Relaxed surfaces of Ta3C2Au2 (R-3m)

Miller indices refer to the conventional cell with roughly a = 3.1 Å, c = 34.9 Å. A slab's termination, or an adsorbate's site, needn't be the most stable one. Unless it was free, the lattice is the bulk crystal's, which may come from another functional.

A (10-11) slab (8 Au, 8 C and 12 Ta atoms), relaxed in r2SCAN:
28
Lattice="3.1244 0 0 -1.5622 11.7482 0 0 0 26.2038" pbc="T T F"
Ta 1.562 8.97 7.783
C 0 10.312 8.218
Au 0 6.823 8.641
Ta 1.562 11.549 9.196
Au 1.562 4.704 9.745
C 1.562 1.291 9.76
Ta 0 9.165 10.203
Ta 0 2.504 10.53
C 1.562 10.51 11.009
Au 1.562 7.166 11.379
Ta 1.562 0.157 11.812
Au 0 4.948 12.271
C 0 1.578 12.474
Ta 1.562 9.527 12.92
Ta 1.562 2.844 13.284
C 0 10.793 13.73
Au 0 7.423 13.933
Ta 0 0.466 14.392
Au 1.562 5.205 14.825
C 1.562 1.861 15.195
Ta 0 9.867 15.674
Ta 0 3.206 16.001
C 1.562 11.081 16.444
Au 1.562 7.668 16.459
Ta 1.562 0.823 17.008
Au 0 5.548 17.563
C 0 2.059 17.986
Ta 1.562 3.401 18.421

A (10-14) slab (8 Au, 8 C and 12 Ta atoms), relaxed in r2SCAN:
28
Lattice="3.1244 0 0 0 12.2566 0 0 0 24.6228" pbc="T T F"
Ta 0 7.795 7.701
C 1.562 9.189 7.886
Au 1.562 3.139 8.088
Ta 0 10.584 8.604
Au 1.562 5.827 8.831
C 1.562 12.151 8.853
Ta 0 1.238 9.358
Ta 1.562 8.437 10.062
Au 0 3.995 10.501
C 0 9.914 10.587
Ta 1.562 11.441 11.089
C 0 0.716 11.447
Au 0 6.691 11.593
Ta 1.562 2.146 11.967
Ta 0 9.314 12.656
Au 1.562 4.769 13.029
C 1.562 10.744 13.176
Ta 0 0.019 13.533
C 1.562 1.546 14.036
Au 1.562 7.465 14.122
Ta 0 3.023 14.561
Ta 1.562 10.222 15.265
Au 0 5.633 15.791
C 0 11.565 15.77
Ta 1.562 0.876 16.019
Au 0 8.321 16.535
C 0 2.271 16.737
Ta 1.562 3.665 16.921

A (1 0 -1 10) slab (10 Au, 10 C and 15 Ta atoms), relaxed in r2SCAN:
35
Lattice="3.1244 0 0 0 14.7836 0 0 0 23.6906" pbc="T T F"
C 1.562 9.751 7.419
Au 0 14.022 7.527
Au 0 2.373 7.63
C 1.562 6.585 7.554
Ta 0 11.153 7.566
Ta 0 8.157 7.735
Ta 0 5.189 7.842
Au 1.562 0.971 9.601
C 0 11.395 9.635
Ta 1.562 12.925 9.557
Au 1.562 3.869 9.729
C 0 8.214 9.836
Ta 1.562 9.818 9.78
Ta 1.562 6.657 9.861
C 1.562 13.079 11.717
Ta 0 14.594 11.693
Au 0 2.624 11.768
Ta 0 11.482 11.845
Au 0 5.557 11.923
Ta 0 8.37 11.998
C 1.562 9.885 11.974
Ta 1.562 1.523 13.83
Ta 1.562 13.147 13.91
C 0 14.75 13.854
Au 1.562 4.312 13.962
Au 1.562 7.209 14.09
Ta 1.562 10.039 14.134
C 0 11.57 14.055
Ta 0 2.992 15.849
Ta 0 0.024 15.955
C 1.562 1.596 16.136
Au 0 5.808 16.06
Ta 0 11.811 16.125
Au 0 8.942 16.163
C 1.562 13.213 16.271

A (1 0 -1 28) slab (20 Au, 20 C and 30 Ta atoms), relaxed in r2SCAN:
70
Lattice="3.1244 0 0 0 27.8384 0 0 0 30.6661" pbc="T T F"
Au 0 11.701 7.654
Au 1.562 14.256 8.685
Ta 0 9.218 8.968
C 1.562 7.914 9.476
Au 0 16.681 9.767
Ta 1.562 11.713 9.94
Ta 0 6.67 10.491
C 0 10.393 10.698
Au 1.562 19.115 10.835
C 1.562 5.197 11.043
Ta 0 14.153 11.031
Ta 1.562 9.061 11.557
C 1.562 12.845 11.78
Ta 0 4.084 11.911
Au 0 21.57 11.913
Ta 1.562 16.597 12.123
C 0 7.673 12.348
Ta 0 11.486 12.62
Au 0 1.474 12.828
C 0 15.289 12.87
Au 1.562 24.064 13.022
Ta 1.562 6.31 13.085
Ta 0 19.059 13.19
C 1.562 10.127 13.468
Ta 1.562 13.936 13.723
C 1.562 17.751 13.945
Au 0 26.556 14.079
Au 1.562 3.744 14.163
Ta 0 8.806 14.192
Ta 1.562 21.533 14.262
C 0 12.581 14.568
Ta 0 16.397 14.8
C 0 20.219 15.014
Au 1.562 1.098 15.206
Ta 1.562 11.258 15.304
Ta 0 24.002 15.362
Au 0 6.325 15.46
C 1.562 15.041 15.653
Ta 1.562 18.864 15.866
C 1.562 22.68 16.098
Ta 0 13.727 16.404
Au 0 3.678 16.503
Ta 1.562 26.455 16.474
Au 1.562 8.705 16.587
C 0 17.51 16.721
Ta 0 21.325 16.943
C 0 25.133 17.198
Ta 1.562 16.201 17.476
Ta 0 1.112 17.581
Au 0 11.196 17.644
Au 1.562 5.948 17.838
C 1.562 19.971 17.796
Ta 1.562 23.775 18.047
C 1.562 27.587 18.318
Ta 0 18.664 18.543
Ta 1.562 3.338 18.755
Au 1.562 13.691 18.753
C 0 22.415 18.886
Ta 0 26.2 19.109
C 0 2.225 19.623
Ta 1.562 21.108 19.635
Au 0 16.146 19.831
C 1.562 24.868 19.968
Ta 1.562 0.752 20.175
Ta 0 23.548 20.726
Au 1.562 18.58 20.9
C 0 27.347 21.19
Ta 1.562 26.042 21.698
Au 0 21.005 21.981
Au 1.562 23.56 23.012

A (2 0 -2 11) slab (18 Au, 18 C and 27 Ta atoms), relaxed in r2SCAN with the first 25 atoms held:
63
Lattice="3.1244 0 0 -1.5622 25.4413 0 0 0 26.5534" pbc="T T F"
Ta 1.562 8.115 11.187
Ta 0 0.913 11.299
C 0 9.569 11.551
Au 0 18.637 11.629
Ta 1.562 11.138 11.866
Au 0 3.639 12.104
C 0 12.707 12.181
Ta 0 21.363 12.433
Ta 1.562 14.161 12.545
C 1.562 22.817 12.797
Au 0 6.444 12.874
Ta 0 24.386 13.112
Au 1.562 16.887 13.349
C 0 0.514 13.427
Ta 0 9.17 13.679
Ta 1.562 1.968 13.791
C 1.562 10.624 14.043
Au 1.562 19.692 14.12
Ta 0 12.193 14.358
Au 1.562 4.694 14.595
C 1.562 13.762 14.673
Ta 1.562 22.418 14.925
Ta 0 15.216 15.036
C 0 23.873 15.288
Au 1.562 7.499 15.366
Ta 0 19.398 7.661
C 1.562 20.815 7.704
Ta 0 22.273 8.282
C 1.562 23.898 8.382
Au 1.562 14.795 8.561
Ta 0 7.166 8.931
C 1.562 8.584 8.942
Ta 0 25.201 8.903
Au 1.562 17.536 8.972
Ta 0 10.059 9.494
Au 1.562 2.522 9.626
C 1.562 11.65 9.607
Ta 1.562 20.246 9.938
Ta 0 13.03 10.017
Au 1.562 5.301 10.239
C 0 21.765 10.317
Ta 1.562 23.332 10.681
Au 0 15.863 10.897
C 0 24.875 10.963
Ta 1.562 25.413 15.544
Au 0 17.916 15.792
C 1.562 1.552 15.903
Ta 1.562 10.314 16.213
Ta 0 3.078 16.273
Au 0 20.691 16.538
C 0 11.695 16.619
Ta 1.562 13.289 16.736
Au 0 5.802 17.226
C 0 14.767 17.291
Ta 1.562 16.189 17.345
Ta 0 23.537 17.44
Au 0 8.556 17.686
C 1.562 24.92 17.832
Ta 1.562 1.072 17.938
Au 1.562 18.815 18.179
C 0 2.537 18.509
Ta 1.562 3.947 18.552
Au 1.562 21.71 18.822

A (10-17) slab (10 Au, 10 C and 15 Ta atoms), relaxed in r2SCAN with the first 13 atoms held:
35
Lattice="3.1244 0 0 -1.5622 13.3067 0 0 0 26.2635" pbc="T T F"
C 0 6.58 11.108
Ta 1.562 8.171 11.275
C 0 9.763 11.442
Ta 1.562 11.245 11.668
Au 0 0.727 12.214
Au 0 3.593 12.719
Ta 0 6.382 13.264
C 1.562 7.864 13.49
Ta 0 9.455 13.657
C 1.562 11.047 13.824
Ta 0 12.528 14.05
Au 1.562 2.011 14.596
Au 1.562 4.876 15.1
Au 1.562 11.564 7.719
Au 0 1.205 8.076
C 1.562 5.319 8.603
Ta 0 3.901 8.677
Ta 0 6.847 9.018
C 1.562 8.449 8.981
Ta 0 9.866 9.256
Au 0 12.796 9.89
Au 1.562 2.308 10.372
Ta 1.562 5.049 10.889
Ta 1.562 7.64 15.66
C 0 9.164 15.845
Ta 1.562 10.732 15.979
C 0 12.335 16.192
Ta 0 0.589 16.429
Au 0 3.435 17.174
Au 0 6.232 17.494
Ta 0 9.05 17.925
C 1.562 10.401 18.317
Ta 0 12.029 18.263
Ta 1.562 1.653 18.595
C 0 0.234 18.702

A (10-17) slab (10 Au, 10 C and 15 Ta atoms), relaxed in r2SCAN:
35
Lattice="3.1244 0 0 -1.5622 13.3067 0 0 0 26.3043" pbc="T T F"
Au 0 6.355 7.598
C 1.562 10.451 8.135
Ta -0.001 9.027 8.218
C 0 0.299 8.498
Ta 0 11.979 8.55
Ta 1.563 1.661 8.872
Au 1.562 4.465 9.147
Au 1.562 7.407 9.898
Ta 1.562 10.167 10.418
C 0 11.711 10.628
Ta 1.563 13.296 10.842
C 1.563 1.568 10.951
Ta 0 3.099 11.117
Au 0 5.849 11.701
Au 0 8.738 12.27
Ta 0 11.513 12.782
C 1.562 13.006 13.019
Ta 1.562 1.284 13.152
C 0 2.868 13.286
Ta 1.562 4.361 13.523
Au 1.562 7.136 14.034
Au 1.562 10.026 14.603
Ta 1.562 12.775 15.188
C 1.562 1 15.354
Ta -0.001 2.578 15.463
C 1.562 4.163 15.677
Ta 0 5.707 15.887
Au 0 8.467 16.406
Au 0 11.409 17.157
Ta 1.562 0.907 17.432
C 0 2.269 17.806
Ta 1.562 3.896 17.754
Ta 1.563 6.848 18.087
C 0 5.423 18.17
Au 1.562 9.52 18.707

A (1 0 -1 31) slab (20 Au, 20 C and 30 Ta atoms), relaxed in r2SCAN with the first 42 atoms held:
70
Lattice="3.1244 0 0 -1.5622 30.3144 0 0 0 30.2201" pbc="T T F"
Ta 1.562 15.849 11.916
Ta 0 3.088 12.031
C 0 6.878 12.321
Ta 0 10.716 12.496
C 0 14.554 12.671
Au 1.562 23.353 12.678
Ta 0 18.344 12.961
Ta 1.562 5.583 13.077
Au 0 0.575 13.36
C 1.562 9.373 13.367
Ta 1.562 13.212 13.542
C 1.562 17.05 13.717
Au 0 25.848 13.723
Ta 1.562 20.84 14.007
Ta 0 8.079 14.123
Au 1.562 3.071 14.406
C 0 11.869 14.412
Ta 0 15.707 14.587
C 0 19.546 14.762
Au 1.562 28.344 14.769
Ta 0 23.336 15.052
Ta 1.562 10.575 15.168
Au 0 5.566 15.451
C 1.562 14.365 15.458
Ta 1.562 18.203 15.633
Au 1.562 0.525 15.814
C 1.562 22.041 15.808
Ta 1.562 25.831 16.098
Ta 0 13.07 16.214
Au 1.562 8.062 16.497
C 0 16.86 16.503
Ta 0 20.699 16.678
Au 0 3.021 16.86
C 0 24.537 16.853
Ta 0 28.327 17.143
Ta 1.562 15.566 17.259
Au 0 10.558 17.543
C 1.562 19.356 17.549
Ta 1.562 23.194 17.724
C 1.562 27.032 17.899
Ta 0 0.508 18.189
Ta 0 18.062 18.305
Au 0 10.707 7.536
Au 1.562 13.364 8.517
Ta 0 8.268 8.947
C 1.562 6.959 9.484
Au 0 15.86 9.564
Ta 1.562 10.848 9.814
Ta 0 5.72 10.537
C 0 9.548 10.607
Au 1.562 18.355 10.608
Ta 0 13.35 10.857
C 1.562 4.248 11.171
Ta 1.562 8.229 11.494
C 1.562 12.058 11.621
Au 0 20.843 11.654
Au 1.562 13.067 18.566
C 0 21.853 18.599
Ta 0 25.682 18.726
C 0 29.662 19.049
Ta 1.562 20.56 19.363
Au 0 15.555 19.613
C 1.562 24.363 19.614
Ta 1.562 28.19 19.683
Ta 0 23.062 20.406
Au 1.562 18.051 20.656
C 0 26.951 20.736
Ta 1.562 25.643 21.274
Au 0 20.546 21.703
Au 1.562 23.203 22.684

A (02-21) slab (16 Au, 16 C and 24 Ta atoms), relaxed in r2SCAN:
56
Lattice="3.1244 0 0 -1.5622 23.4445 0 0 0 28.1622" pbc="T T F"
Ta 0 20.659 7.841
C 1.562 21.935 8.422
Au 1.562 18.472 8.511
Ta 0 8.914 9.111
Ta 0 23.063 9.518
Au 1.562 6.686 9.738
C 1.562 10.204 9.678
C 0 1.046 10.23
Ta 1.562 20.583 10.292
Au -0.001 4.451 10.599
Ta -0.001 11.334 10.778
Ta 1.562 2.172 11.121
Au 0 18.391 11.146
C 0 21.84 11.212
Ta 1.562 8.856 11.533
C 1.562 12.757 11.495
Au 1.562 16.149 11.877
Ta 1.562 23.144 12.149
Ta 0 13.875 12.395
Au 0 6.739 12.487
C 0 10.113 12.473
C 1.562 1.046 12.954
Ta 0 20.652 12.991
Au 1.562 4.426 13.121
Ta 1.562 11.413 13.419
Au 1.562 18.478 13.772
Ta 0 2.219 13.894
C 1.562 21.838 13.932
C 0 12.756 14.23
Ta 0 8.931 14.269
Au 0 16.116 14.39
Ta 0 23.181 14.743
Au 1.563 6.723 15.041
C 1.562 10.104 15.208
Ta 1.562 13.942 15.172
C 0 1.037 15.689
Au 0 4.411 15.675
Ta 1.562 20.719 15.767
Ta 0 11.45 16.013
Au 0.001 18.446 16.285
Ta 1.562 2.294 16.629
C 0 21.837 16.668
Ta 1.562 8.977 17.041
C 1.562 12.754 16.95
Au 1.562 16.203 17.016
Ta 1.563 23.26 17.384
Au 0.001 6.698 17.563
C 0 10.104 17.932
Ta 0 14.011 17.87
Au 1.563 4.463 18.424
C 1.563 0.945 18.484
Ta 1.562 11.531 18.644
Ta 0 2.235 19.051
C 0 12.659 19.74
Au 0 16.122 19.651
Ta 1.562 13.935 20.321

A (1 0 -1 37) slab (24 Au, 24 C and 36 Ta atoms), relaxed in r2SCAN with the first 49 atoms held:
84
Lattice="3.1244 0 0 -1.5622 35.3676 0 0 0 30.3705" pbc="T T F"
Au 1.562 22.086 11.931
C 0 13.303 12.445
Ta 0 1.818 12.484
C 0 5.619 12.549
Ta 0 9.461 12.497
Ta 0 17.103 12.51
Au 0 24.639 12.827
Au 0 32.203 13.063
C 1.562 15.856 13.341
Ta 1.562 4.372 13.38
C 1.562 8.172 13.445
Ta 1.562 12.014 13.393
Ta 1.562 19.657 13.406
Au 1.562 27.192 13.723
Au 1.562 34.757 13.959
C 0 18.409 14.237
Ta 0 6.925 14.276
C 0 10.725 14.341
Ta 0 14.567 14.289
Ta 0 22.21 14.302
Au 0 29.745 14.619
Au 1.562 1.942 14.855
C 1.562 20.962 15.133
Ta 1.562 9.478 15.172
C 1.562 13.278 15.237
Ta 1.562 17.12 15.185
Ta 1.562 24.763 15.198
Au 1.562 32.299 15.515
Au 0 4.495 15.751
C 0 23.515 16.029
Ta 0 12.031 16.068
C 0 15.832 16.134
Ta 0 19.673 16.081
Ta 0 27.316 16.094
Au 0 34.852 16.411
Au 1.562 7.048 16.647
C 1.562 26.068 16.925
Ta 1.562 14.584 16.965
C 1.562 18.385 17.03
Ta 1.562 22.226 16.978
Ta 1.562 29.869 16.99
Au 0 2.037 17.308
Au 0 9.601 17.544
C 0 28.621 17.821
Ta 0 17.137 17.861
C 0 20.938 17.926
Ta 0 24.78 17.874
Ta 0 32.422 17.887
Au 1.562 12.154 18.44
Au 0 9.154 7.544
Au 1.562 11.871 8.37
Ta 0 6.806 9.098
Au 0 14.418 9.265
C 1.562 5.533 9.714
Ta 1.562 9.434 9.81
Au 1.562 16.981 10.162
C 0 8.183 10.679
Ta 0 11.992 10.705
Ta 0 4.357 10.837
Au 0 19.532 11.061
C 1.562 10.748 11.543
C 1.562 2.926 11.555
Ta 1.562 6.919 11.644
Ta 1.562 14.552 11.611
C 1.562 31.148 18.74
Ta 1.562 34.785 18.707
Ta 1.562 19.683 18.761
C 1.562 23.487 18.823
Ta 1.562 27.325 18.793
Au 0 14.712 19.311
Ta 0 22.235 19.651
C 0 26.043 19.734
Ta 0 29.832 19.655
C 0 33.785 19.727
Au 1.562 17.257 20.21
Ta 1.562 32.367 20.457
Ta 1.562 24.791 20.561
C 1.562 28.572 20.61
Au 0 19.809 21.106
Ta 0 27.358 21.468
C 0 31.209 21.578
Au 1.562 22.319 21.995
Ta 1.562 29.937 22.199
Au 0 24.89 22.825
